Relaxed surfaces of YTaO4 (I41/a)

Miller indices refer to the conventional cell with roughly a = 5.2 Å, c = 11.1 Å. A slab's termination, or an adsorbate's site, needn't be the most stable one. Unless it was free, the lattice is the bulk crystal's, which may come from another functional.

A (001) slab (16 O, 4 Ta and 4 Y atoms), relaxed in r2SCAN:
24
Lattice="5.1976 0 0 0 5.1976 0 0 0 25.5072" pbc="T T F"
O 3.613 2.732 7.725
O 1.585 5.065 7.725
Y 0 1.299 8.66
Ta 2.599 3.898 8.72
O 1.25 2.856 9.596
O 3.948 4.941 9.596
O 1.349 0.293 10.41
O 3.848 2.306 10.41
Ta 2.599 1.299 11.388
Y 0 3.898 11.374
O 3.557 0.016 12.367
O 1.64 2.583 12.367
O 0.958 0.016 13.14
O 4.239 2.583 13.14
Ta 0 1.299 14.119
Y 2.599 3.898 14.133
O 3.948 0.293 15.097
O 1.25 2.306 15.097
O 3.848 2.856 15.912
O 1.349 4.941 15.912
Y 2.599 1.299 16.848
Ta 0 3.898 16.787
O 1.014 2.732 17.783
O 4.184 5.065 17.783

A (101) slab (24 O, 6 Ta and 6 Y atoms), relaxed in r2SCAN:
36
Lattice="5.1976 0 0 -2.5988 6.0651 0 0 0 28.4019" pbc="T T F"
O -0.757 4.18 7.578
Y 0.678 2.467 8.044
O 4.917 0.405 8.195
O 2.235 0.878 8.482
Ta -1.688 5.106 8.863
O 2.124 3.772 9.107
O -0.469 2.47 9.822
Ta 3.52 0.987 9.906
O -0.473 5.22 10.392
O 2.104 5.827 10.807
O 2.364 1.737 11.184
Y 1.1 3.705 11.261
Y 1.163 0.184 12.421
O -0.115 2.136 12.485
O 2.757 4.085 12.895
O 0.181 4.734 13.158
Ta 3.851 2.744 13.728
O 2.602 1.384 13.96
O -0.004 0.227 14.442
Ta 1.347 4.932 14.674
O -0.181 2.943 15.244
O 2.441 3.591 15.507
O 0.115 5.54 15.917
Y 1.436 1.427 15.98
Y -1.1 3.971 17.141
O -2.364 5.939 17.218
O 3.094 1.849 17.595
O 0.473 2.456 18.01
Ta 4.277 0.624 18.496
O 0.469 5.206 18.58
O 3.074 3.904 19.295
Ta 1.688 2.57 19.539
O 0.363 0.733 19.92
O 2.88 1.206 20.207
Y -0.678 5.209 20.358
O 0.757 3.496 20.824

A (114) slab (40 O, 10 Ta and 10 Y atoms), relaxed in r2SCAN:
60
Lattice="7.3505 0 0 3.6753 9.1685 0 0 0 28.6576" pbc="T T F"
O 8.042 7.827 8.078
Ta 6.8 7.745 9.409
Y 10.038 7.857 9.384
O 4.957 8.501 9.391
O 3.222 1.261 9.623
O 6.312 1.064 9.695
O 6.618 5.944 9.66
O 2.846 5.676 9.788
Y 1.109 1.445 10.413
Ta 4.748 1.776 10.535
O 4.729 3.636 10.571
O 8.208 8.263 10.583
Ta 2.854 4.886 11.436
O 2.26 3.085 11.541
Y 6.386 4.921 11.605
O 3.182 7.705 11.672
O 6.778 2.581 11.96
O 6.22 7.204 11.984
O 8.614 5.646 12.123
O 4.464 1.17 12.311
O 1.309 0.575 12.385
O 4.34 5.4 12.572
Y 8.35 7.934 12.723
Ta 4.678 7.902 12.755
Y 2.743 1.92 13.718
Ta 6.386 1.923 13.688
O 6.248 0.049 13.904
O 6.737 4.658 13.982
O 6.635 8.769 14.14
O 2.494 4.136 14.262
O 4.857 2.744 14.396
O 4.391 7.28 14.517
O 7.964 2.222 14.676
O 8.453 6.831 14.754
Y 4.608 4.96 14.94
Ta 8.315 4.957 14.97
Ta 6.347 8.146 15.903
Y 10.026 8.115 15.935
O 3.01 1.48 16.086
O 2.886 5.71 16.347
O 6.041 6.305 16.273
O 6.087 1.234 16.535
O 7.923 4.299 16.698
O 4.806 8.845 16.673
O 7.844 8.344 16.986
Y 0.965 1.959 17.053
O 5.091 3.795 17.117
Ta 4.496 1.994 17.221
O 2.621 3.244 18.087
Ta 2.603 5.104 18.123
O 10.169 7.786 18.075
Y 6.241 5.436 18.245
O 4.505 1.204 18.87
O 0.733 0.936 18.998
O 4.128 5.619 19.035
O 8.389 5.816 18.963
Ta 4.226 8.304 19.249
O 6.068 7.548 19.267
Y 8.339 8.192 19.274
O 10.335 8.222 20.58

A (112) slab (32 O, 8 Ta and 8 Y atoms), relaxed in r2SCAN:
48
Lattice="6.5985 0 0 0 7.3505 0 0 0 28.1751" pbc="T T F"
O 1.299 1.304 7.8
O 4.311 0.662 8.77
O 4 4.81 8.989
O 0.116 6.305 8.985
Ta 1.521 0.943 9.49
Ta 4.915 6.429 9.501
Y 1.71 4.767 9.639
Y 4.735 2.676 9.658
O 2.492 2.564 9.995
O 2.472 6.704 10.218
O 6.497 1.414 10.343
O 6.223 4.254 10.637
O 4.935 6.643 11.38
O 2.181 4.445 11.785
O 4.479 2.485 11.868
O 1.891 1.128 12.308
Ta 2.742 2.783 12.521
Ta 6.179 4.628 12.496
Y 6.181 0.917 12.577
Y 2.917 6.468 12.585
O 0.55 6.178 12.874
O 0.317 3.052 13.247
O 4.52 4.868 13.315
O 4.255 0.61 13.818
O 2.801 3.065 14.357
O 0.14 0.623 14.929
O 2.536 6.158 14.86
O 6.506 4.847 15.301
Y 0.875 2.758 15.598
Y 4.139 4.557 15.59
Ta 4.314 0.892 15.655
Ta 0.876 6.397 15.68
O 5.165 2.547 15.867
O 2.577 1.191 16.307
O 4.874 6.581 16.39
O 2.121 4.382 16.795
O 0.833 6.772 17.538
O 0.559 2.261 17.833
O 4.583 4.322 17.957
O 4.563 1.111 18.18
Y 2.321 0.999 18.517
Y 5.346 6.258 18.536
Ta 5.534 2.732 18.685
Ta 2.141 4.597 18.674
O 0.341 4.721 19.19
O 3.056 6.215 19.186
O 2.744 3.013 19.405
O 5.757 2.372 20.375
